Relaxed structures: Fm-3m Ni(110) on P63/mmc MoTe2(0001)

5 cells of Ni(110) on 4 of MoTe2(0001), with [001] along [11-20]; the film is strained by +2.2% and +0.1% in the plane and −1.3% along its normal. The learned potential PET-MAD placed the film on the substrate, for up to three pairs of terminations. DFT then relaxed up to 6 Å on each side of the interface, with the rest of the substrate held and the rest of the film rigid, and the same atoms of each slab alone.

The strained slab of Fm-3m Ni(110) alone (Ni50), relaxed in r2SCAN+rVV10:
50
Lattice="3.5458 0 0 0 12.2831 0 0 0 24" pbc="T T F"
Ni 1.799 1.376 6.63
Ni 1.799 3.833 6.63
Ni 1.799 6.29 6.63
Ni 1.799 8.746 6.63
Ni 1.799 11.203 6.63
Ni 0.026 0.148 7.72
Ni 0.026 2.605 7.72
Ni 0.026 5.061 7.72
Ni 0.026 7.518 7.72
Ni 0.026 9.974 7.72
Ni 1.799 1.376 8.958
Ni 1.799 3.833 8.958
Ni 1.799 6.289 8.958
Ni 1.799 8.746 8.958
Ni 1.799 11.203 8.958
Ni 0.024 0.148 10.18
Ni 0.024 2.605 10.18
Ni 0.024 5.061 10.18
Ni 0.024 7.518 10.18
Ni 0.024 9.974 10.18
Ni 1.797 1.376 11.391
Ni 1.797 3.833 11.391
Ni 1.797 6.29 11.391
Ni 1.797 8.746 11.391
Ni 1.797 11.203 11.391
Ni 0.024 0.148 12.605
Ni 0.024 2.605 12.605
Ni 0.024 5.061 12.605
Ni 0.024 7.518 12.605
Ni 0.024 9.975 12.605
Ni 1.797 1.376 13.816
Ni 1.797 3.833 13.816
Ni 1.797 6.29 13.816
Ni 1.797 8.746 13.816
Ni 1.797 11.203 13.816
Ni 0.024 0.148 15.026
Ni 0.024 2.605 15.026
Ni 0.024 5.061 15.026
Ni 0.024 7.518 15.026
Ni 0.024 9.975 15.026
Ni 1.797 1.376 16.237
Ni 1.797 3.833 16.237
Ni 1.797 6.29 16.237
Ni 1.797 8.746 16.237
Ni 1.797 11.203 16.237
Ni 0.024 0.148 17.447
Ni 0.024 2.605 17.447
Ni 0.024 5.061 17.447
Ni 0.024 7.518 17.447
Ni 0.024 9.975 17.447
